Relaxed crystal structures

Li2WO4 (I4/mmm), relaxed in HSE06:
{"group": "I4/mmm", "cell": {"a": 3.83, "c": 10.034}, "sites": [["Li", "4d", 0, 0.5, 0.25], ["W", "2a", 0, 0, 0], ["O", "4c", 0, 0.5, 0], ["O", "4e", 0, 0, 0.1864]]}

Li2WO4 (Fmm2), relaxed in HSE06:
{"group": "Fmm2", "cell": {"a": 9.723, "b": 5.541, "c": 5.543}, "sites": [["Li", "8b", 0.25, 0.25, 0.245], ["W", "4a", 0, 0, 0.0502], ["O", "8c", 0, 0.2455, 0.2588], ["O", "8d", 0.1877, 0, 0.9864]]}

Ag2WO4 (Fmm2), relaxed in HSE06:
{"group": "Fmm2", "cell": {"a": 12.513, "b": 5.695, "c": 5.672}, "sites": [["Ag", "8b", 0.25, 0.25, 0.24], ["W", "4a", 0, 0, 0.0464], ["O", "8c", 0, 0.2383, 0.2457], ["O", "8d", 0.1459, 0, 0.9699]]}

Cs2WO4 (R3m), relaxed in HSE06:
{"group": "R3m", "cell": {"a": 6.576, "c": 17.747}, "sites": [["Cs", "3a", 0, 0, 0.777], ["Cs", "3a", 0, 0, 0.2891], ["W", "3a", 0, 0, 0.0291], ["O", "3a", 0, 0, 0.1292], ["O", "9b", 0.8533, 0.1467, 0.9958]]}

Ag2WO4 (Cm), relaxed in HSE06:
{"group": "Cm", "cell": {"a": 5.533, "b": 13.175, "c": 3.902, "beta": 134.5}, "sites": [["Ag", "4b", 0.163, 0.2151, 0.663], ["W", "2a", 0.0239, 0, -0.0122], ["O", "4b", -0.0384, 0.1404, -0.0158], ["O", "2a", 0.4696, 0, 0.4623], ["O", "2a", -0.0206, 0, 0.4855]]}

Cu2WO4 (Imm2), relaxed in HSE06:
{"group": "Imm2", "cell": {"a": 3.716, "b": 12.051, "c": 3.971}, "sites": [["Cu", "4d", 0, 0.7234, 0.635], ["W", "2a", 0, 0, 0.8912], ["O", "4d", 0, 0.1565, -0.0289], ["O", "2a", 0, 0, 0.4528], ["O", "2b", 0, 0.5, 0.4574]]}
